Relaxed crystal structures

TiSi2 (Cmcm), relaxed in PBEsol:
{"group": "Cmcm", "cell": {"a": 3.514, "b": 13.335, "c": 3.559}, "sites": [["Ti", "4c", 0, 0.1024, 0.25], ["Si", "4c", 0, 0.4399, 0.25], ["Si", "4c", 0, 0.7505, 0.25]]}
